Relaxed crystal structures

YCo3Ni2 (P6/mmm), relaxed in PBE:
{"group": "P6/mmm", "cell": {"a": 4.857, "c": 4.028}, "sites": [["Y", "1a", 0, 0, 0], ["Ni", "2c", "1/3", "2/3", 0], ["Co", "3g", 0.5, 0, 0.5]]}

LaCo2Ni3 (P6/mmm), relaxed in PBE:
{"group": "P6/mmm", "cell": {"a": 4.986, "c": 4.011}, "sites": [["La", "1a", 0, 0, 0], ["Co", "2c", "1/3", "2/3", 0], ["Ni", "3g", 0.5, 0, 0.5]]}

LuCo5 (P6/mmm), relaxed in PBE:
{"group": "P6/mmm", "cell": {"a": 4.863, "c": 3.955}, "sites": [["Lu", "1a", 0, 0, 0], ["Co", "2c", "1/3", "2/3", 0], ["Co", "3g", 0.5, 0, 0.5]]}

YFe3Ni2 (P6/mmm), relaxed in PBE:
{"group": "P6/mmm", "cell": {"a": 4.912, "c": 4.105}, "sites": [["Y", "1a", 0, 0, 0], ["Ni", "2c", "1/3", "2/3", 0], ["Fe", "3g", 0.5, 0, 0.5]]}
